Relaxed structures from a DFT study of a single Al adatom on Al(111) with Si in a quarter of its top layer

They can include metastable forms and reference structures, such as a clean host or a free molecule. Learned potentials proposed many of the starting structures, and made any amorphous part.

A clean slab (Al60Si4), relaxed in r2SCAN+rVV10 with the first 32 atoms held:
64
Lattice="11.284 0 0 5.642 9.7722 0 0 0 22.4" pbc="T T F"
Al 1.411 0.814 2
Al 4.232 0.814 2
Al 7.053 0.814 2
Al 9.874 0.814 2
Al 2.821 3.257 2
Al 5.642 3.257 2
Al 8.463 3.257 2
Al 11.284 3.257 2
Al 4.232 5.701 2
Al 7.053 5.701 2
Al 9.874 5.701 2
Al 12.695 5.701 2
Al 5.642 8.144 2
Al 8.463 8.144 2
Al 11.284 8.144 2
Al 14.105 8.144 2
Al 2.821 1.629 4.303
Al 5.642 1.629 4.303
Al 8.463 1.629 4.303
Al 11.284 1.629 4.303
Al 4.232 4.072 4.303
Al 7.053 4.072 4.303
Al 9.874 4.072 4.303
Al 12.695 4.072 4.303
Al 5.642 6.515 4.303
Al 8.463 6.515 4.303
Al 11.284 6.515 4.303
Al 14.105 6.515 4.303
Al 7.053 8.958 4.303
Al 9.874 8.958 4.303
Al 12.695 8.958 4.303
Al 15.515 8.958 4.303
Al 4.231 2.443 6.559
Al 9.873 2.443 6.559
Al 7.053 2.451 6.583
Al 12.695 2.451 6.583
Al 5.648 4.883 6.583
Al 8.457 4.883 6.583
Al 11.29 4.883 6.583
Al 14.099 4.883 6.583
Al 7.053 7.329 6.559
Al 9.874 7.337 6.583
Al 12.695 7.329 6.559
Al 15.516 7.337 6.583
Al 8.469 9.769 6.583
Al 11.278 9.769 6.583
Al 14.111 9.769 6.583
Al 16.92 9.769 6.583
Si 1.411 0.814 8.731
Si 7.053 0.814 8.731
Si 4.232 5.701 8.731
Si 9.874 5.701 8.731
Al 4.231 0.818 8.891
Al 9.873 0.818 8.891
Al 2.824 3.256 8.891
Al 5.639 3.256 8.891
Al 8.466 3.256 8.891
Al 11.281 3.256 8.891
Al 7.053 5.704 8.891
Al 12.695 5.704 8.891
Al 5.645 8.142 8.891
Al 8.46 8.142 8.891
Al 11.287 8.142 8.891
Al 14.102 8.142 8.891

A clean slab (Al60Si4), relaxed in PBEsol with the first 32 atoms held:
64
Lattice="11.3542 0 0 5.6771 9.833 0 0 0 22.5393" pbc="T T F"
Al 1.419 0.819 2.012
Al 4.258 0.819 2.012
Al 7.096 0.819 2.012
Al 9.935 0.819 2.012
Al 2.839 3.278 2.012
Al 5.677 3.278 2.012
Al 8.516 3.278 2.012
Al 11.354 3.278 2.012
Al 4.258 5.736 2.012
Al 7.096 5.736 2.012
Al 9.935 5.736 2.012
Al 12.774 5.736 2.012
Al 5.677 8.194 2.012
Al 8.516 8.194 2.012
Al 11.354 8.194 2.012
Al 14.193 8.194 2.012
Al 2.838 1.639 4.33
Al 5.677 1.639 4.33
Al 8.516 1.639 4.33
Al 11.354 1.639 4.33
Al 4.258 4.097 4.33
Al 7.096 4.097 4.33
Al 9.935 4.097 4.33
Al 12.774 4.097 4.33
Al 5.677 6.555 4.33
Al 8.516 6.555 4.33
Al 11.354 6.555 4.33
Al 14.193 6.555 4.33
Al 7.096 9.014 4.33
Al 9.935 9.014 4.33
Al 12.774 9.014 4.33
Al 15.612 9.014 4.33
Al 4.258 2.458 6.585
Al 7.096 2.466 6.61
Al 9.935 2.458 6.585
Al 12.774 2.466 6.61
Al 5.684 4.913 6.61
Al 8.509 4.913 6.61
Al 11.361 4.913 6.61
Al 14.186 4.913 6.61
Al 7.096 7.375 6.585
Al 9.935 7.383 6.61
Al 12.774 7.375 6.585
Al 15.612 7.383 6.61
Al 8.523 9.829 6.61
Al 11.347 9.829 6.61
Al 14.2 9.829 6.61
Al 17.024 9.829 6.61
Si 1.419 0.819 8.755
Si 7.096 0.819 8.755
Si 4.258 5.736 8.755
Si 9.935 5.736 8.755
Al 4.258 0.826 8.922
Al 9.935 0.826 8.922
Al 2.844 3.275 8.922
Al 5.671 3.275 8.922
Al 8.521 3.275 8.922
Al 11.349 3.275 8.922
Al 7.096 5.742 8.922
Al 12.774 5.742 8.922
Al 5.683 8.191 8.922
Al 8.51 8.191 8.922
Al 11.36 8.191 8.922
Al 14.187 8.191 8.922

A clean slab (Al60Si4), relaxed in RPBE with the first 32 atoms held:
64
Lattice="11.4993 0 0 5.7497 9.9587 0 0 0 22.8274" pbc="T T F"
Al 1.437 0.83 2.038
Al 4.312 0.83 2.038
Al 7.187 0.83 2.038
Al 10.062 0.83 2.038
Al 2.875 3.32 2.038
Al 5.75 3.32 2.038
Al 8.625 3.32 2.038
Al 11.499 3.32 2.038
Al 4.312 5.809 2.038
Al 7.187 5.809 2.038
Al 10.062 5.809 2.038
Al 12.937 5.809 2.038
Al 5.75 8.299 2.038
Al 8.624 8.299 2.038
Al 11.499 8.299 2.038
Al 14.374 8.299 2.038
Al 2.875 1.66 4.385
Al 5.75 1.66 4.385
Al 8.625 1.66 4.385
Al 11.499 1.66 4.385
Al 4.312 4.149 4.385
Al 7.187 4.149 4.385
Al 10.062 4.149 4.385
Al 12.937 4.149 4.385
Al 5.75 6.639 4.385
Al 8.624 6.639 4.385
Al 11.499 6.639 4.385
Al 14.374 6.639 4.385
Al 7.187 9.129 4.385
Al 10.062 9.129 4.385
Al 12.937 9.129 4.385
Al 15.812 9.129 4.385
Al 4.312 2.49 6.655
Al 7.187 2.498 6.684
Al 10.062 2.49 6.655
Al 12.937 2.498 6.684
Al 5.757 4.975 6.684
Al 8.618 4.975 6.684
Al 11.506 4.975 6.684
Al 14.367 4.975 6.684
Al 7.187 7.469 6.655
Al 10.062 7.477 6.684
Al 12.937 7.469 6.655
Al 15.812 7.477 6.684
Al 8.631 9.955 6.684
Al 11.492 9.955 6.684
Al 14.381 9.955 6.684
Al 17.242 9.955 6.684
Si 1.437 0.83 8.852
Si 7.187 0.83 8.852
Si 4.312 5.809 8.852
Si 10.062 5.809 8.852
Al 4.312 0.838 9.016
Al 10.062 0.838 9.016
Al 2.882 3.316 9.016
Al 5.743 3.316 9.016
Al 8.631 3.316 9.016
Al 11.492 3.316 9.016
Al 7.187 5.817 9.016
Al 12.937 5.817 9.016
Al 5.756 8.295 9.016
Al 8.618 8.295 9.016
Al 11.506 8.295 9.016
Al 14.367 8.295 9.016
